Relaxed point defects in Na2HoMoPO8 (Ibca)

Each is one defect in a periodic cell, named by the atoms that it adds and removes. Nearby atoms may have rearranged, and its site needn't be the most stable one. Unless it was free, the lattice is the bulk crystal's, which may come from another functional.

One O vacancy (Ho8Mo8Na16O63P8, charge -1, atomic moments summing to 0.9 μB), loosely relaxed in r2SCAN:
103
Lattice="3.4237 -6.0143 8.9684 -3.4237 -6.0143 -8.9684 13.6948 0 0" pbc="T T T"
O 5.22 -6.158 -7.693
O -1.651 -6.117 -7.738
O 8.664 -5.956 -7.732
O 1.787 -5.909 -7.691
Na 6.977 -7.253 -6.368
Na 0.043 -6.622 -6.192
Na 3.518 -5.37 -6.185
Na 10.26 -5.485 -6.117
O 10.066 -7.595 -4.881
O 3.241 -7.524 -4.874
O -0.19 -4.484 -4.869
O 6.487 -3.879 -4.499
O -0.331 -7.595 -4.151
O 6.735 -7.256 -4.157
O 3.254 -4.484 -4.081
O 9.918 -4.694 -3.989
Mo -0.103 -9.034 -3.17
Mo 10.202 -3.135 -3.233
Mo 3.49 -3.002 -3.17
Mo 6.906 -8.679 -3.121
Na 3.569 -6.629 -2.79
Na 0.023 -5.45 -2.808
Na 6.943 -5.349 -2.807
Na 10.218 -6.87 -2.738
O 5.543 -9.522 -2.211
O 1.351 -8.777 -2.178
O 8.592 -8.833 -2.221
O 11.67 -3.271 -2.219
O 2.033 -2.709 -2.189
O 8.768 -2.671 -2.248
O 12.157 -9.259 -2.129
O 4.891 -3.183 -2.085
O 1.794 -6.125 -1.259
O 12.053 -5.953 -1.253
O 8.63 -6.094 -1.245
O 5.225 -5.889 -1.207
O 3.946 -7.811 -0.215
O 0.505 -4.248 -0.191
O 7.362 -4.22 -0.151
O 13.181 -1.778 -0.19
O 2.919 -10.261 -0.129
O 9.778 -10.29 -0.057
Ho 5.176 -9.896 -0.103
Ho 8.549 -8.189 -0.139
O 10.778 -7.788 -0.083
Ho 11.979 -3.859 -0.069
P 1.713 -11.21 0.005
Ho 1.717 -8.174 -0.018
P 5.129 -6.841 -0.012
P 11.976 -6.827 0.004
P 1.707 -5.202 -0.037
P 8.56 -5.188 -0.018
Ho 1.712 -2.158 -0.02
Ho 8.561 -2.16 -0.03
O 6.339 -1.795 -0.037
P 11.989 -0.807 -0.024
P 8.563 -11.235 0.068
O 0.513 -10.247 0.135
Ho 11.977 -9.866 0.108
O 2.906 -4.245 0.096
O 9.765 -4.219 0.066
Ho 5.144 -3.883 0.061
O 10.783 -1.765 0.111
P 5.125 -0.85 0.087
O 7.373 -10.268 0.212
O 6.338 -7.779 0.165
O 13.18 -7.784 0.164
O 3.931 -1.814 0.272
O 1.622 -6.109 1.195
O 8.492 -6.072 1.217
O 5.003 -5.958 1.235
O 11.905 -5.869 1.198
O 2.064 -8.75 2.13
O 12.156 -3.234 2.137
O 1.365 -2.819 2.119
O 4.929 -9.222 2.168
O 8.765 -8.668 2.166
O 5.489 -3.333 2.22
O 8.403 -2.802 2.172
O 11.645 -9.269 2.263
Na 6.844 -7.094 2.568
Na 13.553 -6.616 2.753
Na 3.356 -5.456 2.791
Na 10.162 -5.058 2.787
Mo 13.628 -3.046 3.148
Mo 3.478 -9.019 3.175
Mo 10.21 -8.74 3.21
Mo 6.939 -3 3.203
O 10.502 -7.157 3.948
O 13.871 -4.502 4.103
O 3.688 -7.583 4.165
O 7.17 -4.37 4.242
O 13.906 -7.932 4.534
O 7.164 -7.602 4.789
O 3.537 -4.479 4.85
Na 3.325 -6.613 6.207
Na 6.918 -5.4 6.208
Na 10.231 -6.978 6.299
Na 13.447 -4.674 6.393
O 5.063 -6.109 7.744
O 11.889 -6.112 7.794
O 8.448 -6.016 7.792
O 15.328 -5.873 7.751

One O vacancy (Ho8Mo8Na16O63P8, charge +1, atomic moments summing to 0.8 μB), loosely relaxed in r2SCAN:
103
Lattice="3.4237 -6.0143 8.9684 -3.4237 -6.0143 -8.9684 13.6948 0 0" pbc="T T T"
O 5.268 -6.041 -7.86
O 8.583 -5.927 -7.799
O -1.674 -6.121 -7.669
O 1.816 -5.875 -7.578
Na 6.885 -6.746 -6.314
Na 10.246 -5.365 -6.28
Na 0.037 -6.546 -6.135
Na 3.604 -5.284 -6.148
O 3.337 -7.463 -4.972
O 9.799 -7.523 -4.851
O -0.171 -4.478 -4.777
O 6.431 -4.239 -4.807
O 10.008 -4.411 -4.258
O -0.14 -7.588 -4.152
O 6.097 -7.405 -4.089
O 3.317 -4.451 -4
Mo 6.304 -8.927 -3.259
Mo 10.225 -2.975 -3.281
Mo 0.099 -9.047 -3.208
Mo 3.57 -2.985 -3.076
Na 10.35 -6.45 -2.903
Na 3.495 -6.64 -2.752
Na 0.142 -5.465 -2.753
Na 6.731 -5.195 -2.734
O 7.849 -8.874 -2.4
O 8.733 -2.725 -2.308
O 12.334 -9.327 -2.228
O 1.52 -8.784 -2.152
O 11.638 -3.255 -2.237
O 2.135 -2.698 -2.075
O 5.069 -9.34 -2.037
O 5.019 -3.184 -2.016
O 8.579 -6.117 -1.383
O 12.076 -5.92 -1.303
O 1.822 -6.114 -1.179
O 5.15 -5.894 -1.138
O 9.708 -10.238 -0.406
O 10.747 -7.788 -0.254
Ho 8.508 -8.188 -0.224
O 7.369 -4.223 -0.23
P 8.522 -11.206 -0.146
Ho 11.95 -9.881 -0.07
P 11.957 -6.843 -0.085
P 8.548 -5.214 -0.137
O 0.528 -4.235 -0.12
Ho 11.986 -3.865 -0.075
Ho 8.593 -2.14 -0.117
O 13.197 -1.781 -0.147
P 11.989 -0.826 -0.06
O 2.905 -10.264 -0.021
O 7.324 -10.253 0.015
Ho 1.697 -8.18 0.045
O 3.899 -7.797 -0.024
P 1.72 -5.202 0.049
O 9.763 -4.273 -0.02
O 10.787 -1.784 0.012
P 1.702 -11.218 0.072
Ho 5.113 -9.889 0.123
O 6.309 -7.801 0.132
O 13.149 -7.808 0.079
P 5.096 -6.843 0.062
Ho 1.734 -2.164 0.094
O 6.369 -1.795 0.124
O 0.491 -10.265 0.175
O 2.928 -4.256 0.237
Ho 5.189 -3.898 0.201
P 5.154 -0.847 0.22
O 3.986 -1.839 0.468
O 8.474 -6.14 1.077
O 11.861 -5.928 1.143
O 1.587 -6.126 1.267
O 5.062 -5.965 1.318
O 8.71 -8.729 2.013
O 11.575 -9.283 2.098
O 12.082 -3.277 2.142
O 8.659 -2.519 2.097
O 2.073 -8.768 2.223
O 1.278 -2.757 2.234
O 4.989 -9.195 2.292
O 6.066 -3.673 2.409
Na 6.779 -7.293 2.562
Na 10.117 -5.385 2.583
Na 13.519 -6.559 2.74
Na 3.328 -5.581 2.856
Mo 10.142 -8.911 3.081
Mo 13.497 -2.981 3.201
Mo 3.486 -9.019 3.271
Mo 7.38 -2.89 3.257
O 10.41 -7.411 3.971
O 13.689 -4.413 4.194
O 3.667 -7.593 4.264
O 8.279 -3.974 4.424
O 13.921 -7.541 4.746
O 3.803 -4.467 4.79
O 7.253 -7.595 4.871
Na 13.631 -5.422 6.203
Na 10.041 -7.316 6.327
Na 3.442 -6.634 6.276
Na 6.902 -5.245 6.367
O 11.813 -6.16 7.638
O 15.373 -5.922 7.685
O 5.099 -6.119 7.814
O 8.442 -6.034 7.913
